Relaxed point defects in TaRh3 (Pm-3m)

Each is one defect in a periodic cell, named by the atoms that it adds and removes. Nearby atoms may have rearranged, and its site needn't be the most stable one. Unless it was free, the lattice is the bulk crystal's, which may come from another functional.

One Ta vacancy (Rh36Ta11), relaxed in r2SCAN:
47
Lattice="3.8638 7.7276 3.8638 3.8638 3.8638 -7.7276 -7.7276 3.8638 3.8638" pbc="T T T"
Rh 1.934 3.864 -5.797
Rh 3.864 5.794 -5.798
Rh 1.932 1.932 -3.864
Ta 0.002 3.864 -3.866
Rh -1.932 5.798 -3.863
Rh 1.932 5.796 -3.862
Ta -0.019 7.73 -3.862
Ta 3.892 7.728 -3.892
Rh 5.798 9.661 -3.864
Rh -1.932 3.864 -1.932
Rh 1.933 3.868 -1.93
Rh -3.863 5.798 -1.932
Rh 0.004 5.799 -1.93
Rh 3.864 5.796 -1.932
Rh -1.934 7.726 -1.934
Rh 1.938 7.728 -1.938
Rh 0.003 9.657 -1.929
Rh 3.862 9.66 -1.932
Rh 1.93 11.587 -1.933
Ta -0.002 3.841 -0.002
Ta -3.866 3.864 0.002
Rh -1.93 5.799 0.004
Rh 1.929 5.799 -0.003
Ta -3.862 7.73 -0.019
Ta 0 7.728 0
Ta 3.862 7.726 0.019
Rh -1.929 9.657 0.003
Rh 1.93 9.657 -0.004
Ta 0.002 11.614 0.002
Rh -3.864 1.932 1.932
Rh -5.797 3.864 1.934
Rh -1.93 3.868 1.933
Rh 1.932 3.864 1.932
Rh -3.862 5.796 1.932
Rh -0.003 5.799 1.929
Rh -1.938 7.728 1.938
Rh 1.934 7.729 1.934
Rh -0.004 9.657 1.93
Rh 3.863 9.657 1.932
Rh -1.933 11.587 1.93
Rh -5.798 5.794 3.864
Rh -1.932 5.796 3.864
Ta -3.892 7.728 3.892
Ta 0.019 7.726 3.862
Rh -1.932 9.66 3.862
Rh 1.932 9.657 3.863
Rh -3.864 9.661 5.798

One Rh vacancy (Rh35Ta12), relaxed in r2SCAN:
47
Lattice="3.8638 7.7276 3.8638 3.8638 3.8638 -7.7276 -7.7276 3.8638 3.8638" pbc="T T T"
Ta 3.862 3.903 -7.687
Rh 1.946 3.882 -5.798
Rh 5.782 7.71 -5.794
Rh 1.93 1.936 -3.867
Ta -0.001 3.861 -3.859
Rh -1.93 5.799 -3.863
Rh 1.938 5.796 -3.877
Ta 0 7.728 -3.864
Ta 3.865 7.689 -3.904
Rh 5.796 9.66 -3.864
Rh -0.001 1.93 -1.919
Rh -1.932 3.864 -1.933
Rh 1.932 3.864 -1.932
Rh -3.864 5.811 -1.931
Rh 0.002 5.787 -1.92
Rh 3.865 5.797 -1.945
Rh -1.942 7.744 -1.931
Rh 1.934 7.729 -1.935
Rh 3.864 9.649 -1.944
Rh -0.019 9.661 -1.927
Rh 1.932 11.591 -1.932
Rh -1.924 1.932 0.014
Ta 0.001 3.824 0.038
Rh -1.932 5.796 0
Rh 1.934 5.792 0.003
Ta 0.005 7.721 0.005
Ta 3.864 7.728 0
Ta -3.865 7.768 -0.038
Rh -1.94 9.66 -0.014
Rh 1.935 9.662 -0.003
Ta 0.001 11.599 0.008
Rh -3.845 1.93 1.927
Rh -1.922 3.848 1.931
Rh -5.797 3.862 1.935
Rh -3.866 5.805 1.92
Rh 0 5.78 1.931
Rh -1.932 7.728 1.933
Rh 1.931 7.728 1.934
Rh 0 9.66 1.932
Rh -1.931 11.591 1.93
Rh -5.802 5.796 3.877
Rh -1.934 5.793 3.863
Ta -3.863 7.73 3.859
Ta -0.001 7.72 3.856
Rh -1.935 9.657 3.866
Ta -0.005 11.599 3.859
Rh -3.864 9.67 5.807
